Relaxed point defects in SiC (P63mc)

Each is one defect in a periodic cell, named by the atoms that it adds and removes. Nearby atoms may have rearranged, and its site needn't be the most stable one. Unless it was free, the lattice is the bulk crystal's, which may come from another functional.

Mg in place of one Si atom (C114MgSi113, charge -2), relaxed in r2SCAN:
228
Lattice="10.7748 7.9982 0 -1.5393 13.3303 0 3.0785 0 15.1064" pbc="T T T"
C 0.01 1.77 0.646
C 1.538 4.44 0.626
C 4.614 4.441 0.63
C 0.002 7.11 0.631
C 3.076 7.108 0.629
C 6.146 7.103 0.646
C 9.245 7.103 0.646
C 1.537 9.775 0.63
C 4.608 9.769 0.646
C 7.696 9.775 0.611
C 0.003 12.438 0.63
C 3.082 12.44 0.626
C 6.157 12.452 0.646
C 9.235 12.452 0.646
C 1.542 15.104 0.63
C 4.619 15.111 0.629
C 7.697 15.111 0.629
C 6.156 17.775 0.626
C 9.236 17.771 0.631
Si 1.536 4.44 2.511
Si 4.616 4.443 2.513
Si -0.001 7.109 2.514
Si 3.078 7.108 2.513
Si 6.153 7.109 2.516
Si 9.24 7.109 2.516
Si 1.54 9.773 2.514
Si 4.615 9.771 2.515
Si 7.696 9.775 2.492
Si 10.777 9.771 2.517
Si 0.002 12.439 2.514
Si 3.083 12.439 2.511
Si 6.159 12.445 2.516
Si 9.233 12.444 2.516
Si 1.541 15.105 2.513
Si 4.62 15.109 2.513
Si 7.696 15.11 2.514
Si 6.156 17.776 2.511
Si 9.236 17.774 2.515
C 1.544 0.885 3.148
C 3.078 3.553 3.142
C 1.539 6.219 3.142
C 7.696 6.219 3.145
C 0.001 8.886 3.147
C 6.156 8.887 3.143
C 9.234 8.886 3.144
C 1.543 11.55 3.142
C 4.619 11.552 3.147
C 7.695 11.551 3.144
C 10.774 11.552 3.145
C 3.083 14.218 3.141
C 9.234 14.223 3.148
C 4.618 16.886 3.144
C 7.696 16.887 3.145
C 9.24 19.548 3.149
C 4.614 6.218 3.15
C 3.076 8.883 3.15
C 6.158 14.223 3.15
Si 1.543 0.886 5.032
Si 3.077 3.553 5.03
Si 1.539 6.22 5.028
Si 4.616 6.219 5.034
Si 7.695 6.22 5.028
Si 0 8.887 5.033
Si 3.078 8.884 5.034
Si 6.157 8.886 5.026
Si 9.234 8.886 5.028
Si 1.543 11.55 5.029
Si 4.62 11.552 5.031
Si 7.698 11.55 5.028
Si 10.775 11.553 5.03
Si 3.082 14.217 5.028
Si 6.159 14.22 5.034
Si 9.235 14.222 5.03
Si 4.617 16.885 5.031
Si 7.696 16.888 5.032
Si 9.238 19.552 5.032
C 7.691 7.994 5.648
C 1.548 13.325 5.648
C 10.775 13.337 5.648
C 1.541 2.665 5.653
C 4.618 2.664 5.656
C 3.077 5.33 5.659
C 6.156 5.33 5.658
C 1.539 7.997 5.659
C 4.617 7.996 5.658
C 10.776 7.997 5.652
C 0.003 10.663 5.659
C 3.081 10.662 5.658
C 6.158 10.663 5.658
C 9.235 10.664 5.653
C 4.621 13.33 5.658
C 7.698 13.33 5.657
C 6.157 15.998 5.659
C 9.235 15.999 5.659
C 7.697 18.664 5.658
Si 7.694 7.996 7.541
Si 10.776 8.002 7.55
Si 9.241 10.661 7.55
Si 1.544 13.327 7.542
Si 10.776 13.334 7.542
Si 1.536 2.663 7.55
Si 4.616 2.664 7.553
Si 3.078 5.329 7.555
Si 6.159 5.33 7.554
Si 1.539 7.996 7.554
Si 4.62 7.997 7.552
Si 3.079 10.664 7.553
Si 6.16 10.663 7.554
Si 4.62 13.33 7.553
Si 7.7 13.327 7.553
Si 6.158 15.996 7.554
Si 9.235 15.997 7.554
Si 7.698 18.666 7.554
Si 10.776 18.664 7.555
C 3.078 3.553 8.182
C 6.156 3.552 8.182
C 1.54 6.222 8.182
C 4.619 6.219 8.182
C 7.695 6.219 8.181
C 3.079 8.886 8.179
C 6.156 8.885 8.181
C 9.219 8.876 8.156
C 12.333 8.876 8.156
C 1.543 11.551 8.182
C 4.619 11.553 8.182
C 7.698 11.552 8.182
C 10.776 11.573 8.156
C 3.082 14.217 8.181
C 6.16 14.218 8.181
C 9.237 14.221 8.181
C 7.696 16.887 8.182
C 10.775 16.885 8.183
C 9.237 19.552 8.182
Si 3.072 3.549 10.079
Si 6.156 3.552 10.073
Si 1.54 6.211 10.076
Si 4.62 6.219 10.075
Si 7.703 6.226 10.076
Si 3.079 8.886 10.069
Si 6.165 8.89 10.076
Si 9.258 8.899 10.061
Si 12.293 8.899 10.061
Si 7.705 11.547 10.079
Si 10.776 11.526 10.061
Si 1.532 11.557 10.076
Si 4.618 11.554 10.075
Si 3.071 14.221 10.076
Si 6.16 14.217 10.073
Si 9.238 14.209 10.076
Si 7.697 16.887 10.073
Si 10.774 16.883 10.075
Si 9.236 19.559 10.079
C 10.775 9.775 10.526
C 3.078 1.775 10.698
C 4.618 4.442 10.696
C 7.693 4.442 10.693
C 3.081 7.111 10.693
C 6.158 7.11 10.697
C 9.235 7.11 10.698
C 1.541 9.772 10.693
C 4.615 9.775 10.692
C 7.697 9.774 10.698
C 3.077 12.441 10.697
C 6.158 12.441 10.696
C 9.237 12.441 10.698
C 12.313 12.44 10.698
C 4.621 15.104 10.693
C 7.698 15.111 10.693
C 10.776 15.105 10.697
C 9.235 17.773 10.697
C 10.776 20.44 10.698
Si 3.08 1.798 12.603
Si 4.618 4.441 12.59
Si 7.687 4.434 12.585
Si 3.091 7.115 12.584
Si 6.166 7.117 12.589
Si 9.254 7.096 12.603
Si 1.54 9.76 12.584
Si 4.605 9.782 12.584
Si 7.695 9.797 12.602
Mg 10.775 9.774 12.619
Si 3.067 12.444 12.59
Si 6.158 12.441 12.59
Si 9.216 12.431 12.603
Si 12.335 12.43 12.603
Si 4.63 15.102 12.585
Si 7.694 15.119 12.585
Si 10.779 15.095 12.589
Si 9.235 17.773 12.59
Si 10.756 20.426 12.603
C 4.657 2.66 13.205
C 6.155 5.336 13.208
C 9.212 5.3 13.205
C 3.096 5.364 13.206
C 4.623 8.009 13.208
C 7.698 7.999 13.213
C 3.066 10.662 13.208
C 6.119 10.662 13.205
C 1.537 13.33 13.214
C 4.615 13.325 13.208
C 10.776 13.327 13.214
C 7.681 13.366 13.205
C 6.157 15.995 13.208
C 9.241 15.994 13.208
C 12.322 15.986 13.208
C 10.795 18.629 13.206
C 10.774 7.8 13.281
C 9.065 10.762 13.281
C 12.485 10.761 13.281
Si 4.617 2.66 15.095
Si 3.075 5.332 15.096
Si 6.154 5.331 15.1
Si 9.231 5.335 15.095
Si 4.618 8 15.1
Si 7.7 8 15.104
Si 10.774 7.972 15.086
Si 13.849 8 15.105
Si 3.076 10.663 15.101
Si 6.158 10.66 15.095
Si 9.213 10.677 15.085
Si 12.336 10.676 15.086
Si 4.619 13.327 15.1
Si 7.702 13.332 15.095
Si 10.775 13.325 15.104
Si 6.157 15.996 15.1
Si 9.237 15.998 15.099
Si 12.316 15.994 15.101
Si 10.777 18.665 15.096

Mg in place of one Si atom (C114MgSi113, atomic moments summing to 1.1 μB), relaxed in r2SCAN:
228
Lattice="10.7748 7.9982 0 -1.5393 13.3303 0 3.0785 0 15.1064" pbc="T T T"
Si 4.618 7.995 0.001
Si 7.697 7.958 0.003
Si 3.076 10.662 -0.001
Si 6.133 10.676 0.031
Si 9.263 10.675 0.022
Si -1.539 13.325 0.001
Si 7.697 13.332 0
C 0.012 1.768 0.643
C 1.54 4.441 0.625
C 4.617 4.441 0.628
C 0.003 7.109 0.627
C 3.078 7.107 0.628
C 6.146 7.103 0.646
C 9.247 7.102 0.646
C 1.538 9.775 0.628
C 4.607 9.767 0.646
C 7.696 9.772 0.606
C 0.002 12.438 0.627
C 3.08 12.441 0.625
C 6.159 12.454 0.644
C 9.236 12.453 0.643
C 1.542 15.104 0.627
C 4.619 15.109 0.627
C 7.697 15.108 0.627
C 6.158 17.774 0.626
C 9.238 17.769 0.627
Si 1.54 4.441 2.514
Si 4.618 4.443 2.516
Si 0 7.109 2.515
Si 3.077 7.106 2.516
Si 6.153 7.105 2.523
Si 9.242 7.104 2.522
Si 1.539 9.774 2.516
Si 4.613 9.772 2.529
Si 7.697 9.774 2.514
Si 10.782 9.771 2.524
Si 0.003 12.438 2.515
Si 3.08 12.441 2.515
Si 6.157 12.447 2.528
Si 9.236 12.446 2.525
Si 1.543 15.107 2.514
Si 4.619 15.11 2.516
Si 7.697 15.111 2.515
Si 6.158 17.775 2.514
Si 9.237 17.773 2.514
C 1.546 0.884 3.142
C 3.08 3.554 3.14
C 1.539 6.219 3.139
C 4.615 6.218 3.147
C 7.697 6.219 3.144
C 0.001 8.885 3.142
C 3.075 8.883 3.146
C 6.158 8.886 3.142
C 9.237 8.885 3.138
C 1.543 11.55 3.14
C 4.618 11.552 3.145
C 7.697 11.552 3.142
C 10.776 11.552 3.141
C 3.082 14.218 3.139
C 6.159 14.224 3.145
C 9.235 14.223 3.145
C 4.619 16.885 3.141
C 7.697 16.886 3.141
C 9.241 19.547 3.146
Si 1.542 0.888 5.028
Si 3.079 3.555 5.027
Si 1.539 6.223 5.027
Si 4.615 6.22 5.032
Si 7.695 6.22 5.029
Si 0 8.89 5.03
Si 3.077 8.886 5.032
Si 6.157 8.887 5.03
Si 9.234 8.887 5.027
Si 1.542 11.552 5.028
Si 4.618 11.554 5.033
Si 7.697 11.553 5.03
Si 10.776 11.557 5.028
Si 3.082 14.22 5.027
Si 6.158 14.223 5.033
Si 9.235 14.225 5.03
Si 4.617 16.886 5.029
Si 7.696 16.889 5.03
Si 9.237 19.551 5.031
C 1.541 2.667 5.646
C 7.693 7.996 5.647
C 10.776 7.999 5.646
C 9.236 10.666 5.647
C 1.545 13.328 5.646
C 10.774 13.338 5.645
C 4.618 2.666 5.652
C 3.076 5.332 5.654
C 6.155 5.332 5.655
C 1.538 7.999 5.654
C 4.617 7.998 5.654
C 0.002 10.666 5.655
C 3.08 10.663 5.655
C 6.157 10.665 5.654
C 4.621 13.331 5.654
C 7.697 13.332 5.654
C 6.157 16 5.656
C 9.235 16.002 5.654
C 7.696 18.665 5.655
Si 1.538 2.668 7.539
Si 4.616 2.666 7.546
Si 3.078 5.332 7.547
Si 6.157 5.332 7.548
Si 1.54 8.001 7.547
Si 4.618 7.998 7.546
Si 7.694 7.996 7.539
Si 10.774 8 7.54
Si 3.079 10.665 7.548
Si 6.159 10.665 7.548
Si 9.238 10.666 7.54
Si 1.543 13.33 7.538
Si 4.62 13.331 7.547
Si 7.699 13.332 7.547
Si 10.775 13.339 7.535
Si 6.157 15.998 7.549
Si 9.236 16.002 7.547
Si 7.697 18.666 7.549
Si 10.775 18.667 7.548
C 10.775 11.574 8.148
C 3.077 3.555 8.177
C 6.155 3.555 8.178
C 1.54 6.226 8.174
C 4.617 6.221 8.179
C 7.694 6.221 8.178
C 3.079 8.888 8.178
C 6.155 8.887 8.175
C 9.223 8.882 8.154
C 12.325 8.883 8.153
C 1.541 11.554 8.178
C 4.619 11.554 8.179
C 7.698 11.554 8.178
C 3.081 14.219 8.176
C 6.159 14.22 8.178
C 9.236 14.226 8.174
C 7.696 16.888 8.179
C 10.776 16.89 8.179
C 9.236 19.555 8.179
Si 9.249 8.898 10.048
Si 12.298 8.898 10.048
Si 10.774 11.543 10.037
Si 3.076 3.554 10.065
Si 6.156 3.555 10.065
Si 1.538 6.223 10.06
Si 4.618 6.221 10.066
Si 7.699 6.225 10.066
Si 3.078 8.89 10.064
Si 6.157 8.886 10.061
Si 1.535 11.559 10.066
Si 4.617 11.555 10.066
Si 7.698 11.554 10.065
Si 3.076 14.219 10.063
Si 6.159 14.22 10.065
Si 9.237 14.224 10.059
Si 7.696 16.89 10.066
Si 10.774 16.889 10.066
Si 9.235 19.558 10.069
C 10.77 9.792 10.535
C 3.077 1.777 10.688
C 4.616 4.443 10.693
C 7.693 4.444 10.692
C 3.078 7.112 10.69
C 6.157 7.11 10.693
C 9.235 7.115 10.693
C 1.54 9.778 10.691
C 4.618 9.776 10.691
C 7.694 9.775 10.686
C 3.078 12.443 10.693
C 6.157 12.442 10.693
C 9.237 12.449 10.682
C 12.311 12.446 10.685
C 4.619 15.106 10.691
C 7.697 15.112 10.691
C 10.775 15.111 10.692
C 9.235 17.777 10.694
C 10.772 20.446 10.694
Si 3.104 1.765 12.572
Si 4.621 4.442 12.579
Si 7.69 4.436 12.578
Si 3.082 7.12 12.576
Si 6.156 7.104 12.58
Si 9.234 7.095 12.583
Si 1.545 9.768 12.578
Si 4.607 9.771 12.576
Si 7.665 9.759 12.566
Mg 10.78 9.758 12.603
Si 3.08 12.439 12.581
Si 6.155 12.442 12.578
Si 9.232 12.477 12.561
Si 12.319 12.47 12.566
Si 4.626 15.1 12.577
Si 7.697 15.119 12.576
Si 10.776 15.114 12.579
Si 9.236 17.773 12.582
Si 10.773 20.422 12.586
C 4.642 2.664 13.209
C 3.092 5.349 13.209
C 6.157 5.328 13.208
C 9.221 5.31 13.21
C 4.621 7.998 13.209
C 7.694 7.993 13.212
C 3.078 10.662 13.208
C 6.137 10.663 13.21
C 1.541 13.323 13.212
C 4.62 13.326 13.207
C 7.686 13.347 13.209
C 10.776 13.336 13.209
C 6.158 15.994 13.209
C 9.236 15.996 13.209
C 12.319 15.992 13.208
C 10.79 18.636 13.208
C 10.774 7.796 13.293
C 9.026 10.788 13.292
C 12.515 10.781 13.292
Si 4.623 2.663 15.103
Si 3.081 5.333 15.104
Si 6.158 5.331 15.102
Si 9.233 5.33 15.103
Si 4.619 7.999 15.103
Si 3.077 10.662 15.102
Si 4.618 13.328 15.102
Si 7.696 13.333 15.105
Si 6.158 15.996 15.104
Si 9.237 15.997 15.102
Si 12.317 15.994 15.102
Si 10.779 18.659 15.101

Mg in place of one Si atom (C114MgSi113, charge -1, atomic moments summing to 0.5 μB), loosely relaxed in r2SCAN:
228
Lattice="10.7748 7.9982 0 -1.5393 13.3303 0 3.0785 0 15.1064" pbc="T T T"
Si 4.622 7.992 0
Si 6.147 10.673 0.029
Si 7.705 13.33 0
C 0.011 1.771 0.643
C 1.541 4.44 0.624
C 4.617 4.438 0.628
C 0.005 7.111 0.628
C 3.079 7.106 0.627
C 6.148 7.1 0.645
C 9.245 7.102 0.643
C 1.539 9.775 0.628
C 4.61 9.768 0.643
C 7.705 9.772 0.61
C 0.002 12.438 0.628
C 3.082 12.441 0.624
C 6.16 12.454 0.643
C 9.239 12.454 0.645
C 1.543 15.104 0.627
C 4.62 15.109 0.627
C 7.699 15.109 0.627
C 6.158 17.772 0.625
C 9.238 17.769 0.627
Si 1.539 4.44 2.51
Si 4.617 4.441 2.512
Si 0.002 7.11 2.513
Si 3.079 7.106 2.514
Si 6.154 7.105 2.517
Si 9.24 7.106 2.516
Si 1.54 9.775 2.514
Si 4.617 9.771 2.524
Si 7.701 9.774 2.504
Si 10.78 9.772 2.516
Si 0.001 12.439 2.513
Si 3.081 12.44 2.512
Si 6.161 12.445 2.524
Si 9.238 12.446 2.517
Si 1.541 15.105 2.511
Si 4.619 15.108 2.513
Si 7.7 15.109 2.513
Si 6.158 17.774 2.511
Si 9.238 17.772 2.513
C 1.545 0.885 3.143
C 3.08 3.552 3.139
C 1.541 6.218 3.138
C 4.616 6.216 3.145
C 7.697 6.217 3.141
C 0.002 8.886 3.141
C 3.077 8.883 3.144
C 6.159 8.886 3.14
C 9.238 8.885 3.139
C 1.543 11.551 3.14
C 4.619 11.553 3.144
C 7.699 11.552 3.141
C 10.777 11.552 3.141
C 3.081 14.217 3.139
C 6.159 14.223 3.144
C 9.238 14.223 3.145
C 4.619 16.883 3.14
C 7.698 16.885 3.14
C 9.24 19.546 3.144
Si 1.543 0.886 5.028
Si 3.078 3.553 5.026
Si 1.54 6.222 5.024
Si 4.615 6.218 5.029
Si 7.694 6.217 5.025
Si 0.002 8.89 5.028
Si 3.079 8.885 5.03
Si 6.157 8.885 5.026
Si 9.235 8.885 5.025
Si 1.543 11.551 5.027
Si 4.621 11.551 5.03
Si 7.699 11.552 5.027
Si 10.776 11.556 5.026
Si 3.082 14.216 5.026
Si 6.16 14.22 5.03
Si 9.237 14.225 5.027
Si 4.617 16.883 5.027
Si 7.696 16.887 5.027
Si 9.237 19.55 5.029
C 1.541 2.665 5.646
C 7.692 7.993 5.643
C 10.777 7.996 5.646
C 9.237 10.664 5.646
C 1.547 13.326 5.647
C 10.776 13.338 5.644
C 4.618 2.663 5.652
C 3.077 5.33 5.653
C 6.155 5.328 5.652
C 1.539 7.999 5.653
C 4.617 7.996 5.652
C 0.003 10.665 5.654
C 3.082 10.663 5.654
C 6.16 10.663 5.653
C 4.622 13.329 5.654
C 7.7 13.331 5.653
C 6.158 15.997 5.655
C 9.236 16.002 5.653
C 7.696 18.663 5.653
Si 1.538 2.663 7.541
Si 4.615 2.662 7.548
Si 3.077 5.327 7.548
Si 6.155 5.328 7.547
Si 1.541 7.998 7.547
Si 4.619 7.995 7.546
Si 7.694 7.991 7.535
Si 10.776 7.998 7.541
Si 3.081 10.664 7.549
Si 6.163 10.661 7.548
Si 9.241 10.66 7.541
Si 1.543 13.328 7.541
Si 4.621 13.328 7.549
Si 7.702 13.328 7.548
Si 10.778 13.336 7.536
Si 6.158 15.995 7.549
Si 9.238 16.001 7.547
Si 7.697 18.664 7.548
Si 10.776 18.666 7.549
C 9.22 8.875 8.149
C 10.777 11.572 8.15
C 3.078 3.552 8.178
C 6.155 3.551 8.178
C 1.542 6.224 8.177
C 4.616 6.218 8.178
C 7.692 6.216 8.176
C 3.081 8.886 8.177
C 6.156 8.883 8.174
C 12.327 8.878 8.156
C 1.544 11.551 8.178
C 4.623 11.55 8.179
C 7.701 11.551 8.178
C 3.083 14.215 8.178
C 6.161 14.217 8.178
C 9.238 14.225 8.174
C 7.697 16.886 8.178
C 10.777 16.888 8.179
C 9.236 19.551 8.178
Si 9.253 8.889 10.045
Si 10.78 11.534 10.047
Si 3.072 3.549 10.072
Si 6.154 3.55 10.068
Si 1.541 6.214 10.068
Si 4.618 6.216 10.068
Si 7.701 6.22 10.068
Si 3.079 8.887 10.066
Si 6.16 8.881 10.062
Si 12.293 8.897 10.057
Si 7.704 11.549 10.068
Si 1.534 11.558 10.071
Si 4.619 11.553 10.068
Si 3.071 14.219 10.071
Si 6.161 14.217 10.067
Si 9.241 14.22 10.063
Si 7.697 16.888 10.067
Si 10.776 16.887 10.069
Si 9.236 19.557 10.071
C 10.762 9.781 10.525
C 3.076 1.775 10.697
C 4.616 4.439 10.694
C 7.691 4.438 10.691
C 3.081 7.112 10.691
C 6.157 7.106 10.693
C 9.233 7.106 10.693
C 1.543 9.775 10.692
C 4.62 9.774 10.691
C 7.696 9.769 10.685
C 3.08 12.44 10.694
C 6.161 12.439 10.694
C 9.241 12.446 10.685
C 12.314 12.443 10.695
C 4.621 15.101 10.691
C 7.7 15.109 10.691
C 10.779 15.109 10.694
C 9.236 17.774 10.693
C 10.773 20.44 10.696
Si 3.08 1.79 12.595
Si 4.62 4.44 12.585
Si 7.693 4.428 12.581
Si 3.092 7.117 12.581
Si 6.161 7.103 12.583
Si 9.251 7.083 12.594
Mg 10.806 9.749 12.603
Si 1.544 9.766 12.581
Si 4.612 9.772 12.579
Si 7.674 9.751 12.566
Si 3.073 12.443 12.585
Si 6.158 12.442 12.582
Si 12.343 12.439 12.594
Si 9.245 12.472 12.568
Si 4.627 15.101 12.581
Si 7.701 15.115 12.579
Si 10.783 15.106 12.583
Si 9.237 17.769 12.585
Si 10.759 20.427 12.597
C 4.649 2.659 13.205
C 6.161 5.327 13.208
C 9.216 5.297 13.205
C 3.1 5.365 13.205
C 4.627 8.005 13.208
C 7.699 7.987 13.213
C 3.079 10.662 13.207
C 6.144 10.664 13.21
C 1.539 13.328 13.212
C 4.62 13.324 13.208
C 7.692 13.345 13.208
C 10.787 13.334 13.212
C 6.162 15.985 13.206
C 9.242 15.991 13.207
C 12.324 15.991 13.207
C 10.793 18.634 13.205
C 10.765 7.799 13.284
C 9.027 10.787 13.294
C 12.476 10.769 13.284
Si 4.619 2.66 15.096
Si 3.081 5.334 15.097
Si 6.158 5.328 15.1
Si 9.233 5.329 15.097
Si 4.621 7.999 15.102
Si 10.773 7.964 15.092
Si 13.849 7.999 15.104
Si 3.077 10.663 15.101
Si 6.157 10.662 15.104
Si 12.343 10.683 15.093
Si 4.616 13.328 15.101
Si 7.699 13.334 15.103
Si 6.157 15.994 15.099
Si 9.239 15.997 15.1
Si 12.319 15.994 15.101
Si 10.779 18.662 15.097
